Relaxed surfaces of LuWN2 (P-1)

Miller indices refer to the conventional cell with roughly a = 6.4 Å, b = 6.4 Å, c = 5.7 Å, alpha = 90.0°, beta = 106.4°, gamma = 60.0°. A slab's termination, or an adsorbate's site, needn't be the most stable one. Unless it was free, the lattice is the bulk crystal's, which may come from another functional.

A (10-1) slab (12 Lu, 24 N and 12 W atoms), relaxed in r2SCAN+rVV10:
48
Lattice="6.3022 0 0 3.1283 6.3933 0 0 0 26.6177" pbc="T T F"
N 7.106 5.607 7.503
Lu 2.351 3.976 7.576
Lu 5.501 4.075 7.626
N 3.891 5.745 7.575
N 7.074 2.247 7.702
N 3.955 2.319 7.665
W 5.359 0.745 7.932
W 2.496 0.718 7.958
W 7.195 5.735 9.75
W 3.824 5.78 9.768
N 2.41 0.834 9.945
N 5.465 0.967 9.93
Lu 7.089 2.52 9.928
N 2.314 4.169 9.884
N 5.551 4.268 9.919
Lu 3.933 2.667 10.024
Lu 2.358 0.799 12.123
Lu 5.531 0.776 12.118
N 3.915 5.454 12.123
N 7.092 5.574 12.094
N 7.065 2.394 12.181
N 3.96 2.533 12.209
W 5.645 4.004 12.341
W 2.226 3.966 12.374
W 4.068 2.669 14.244
W 6.951 2.632 14.277
N 2.333 4.103 14.409
N 5.531 4.241 14.437
N 5.504 1.061 14.523
N 2.379 1.182 14.494
Lu 3.936 5.837 14.495
Lu 7.065 5.86 14.5
Lu 2.361 3.969 16.594
N 7.045 2.368 16.699
N 3.98 2.467 16.733
Lu 5.507 4.116 16.69
N 7.131 5.668 16.688
N 3.884 5.801 16.673
W 2.47 0.856 16.85
W 5.401 0.901 16.868
W 3.797 5.918 18.66
W 7.237 5.891 18.685
N 5.522 4.389 18.916
N 2.403 0.891 19.042
Lu 7.095 2.561 18.992
Lu 3.943 2.66 19.042
N 2.339 4.316 18.953
N 5.49 1.029 19.115
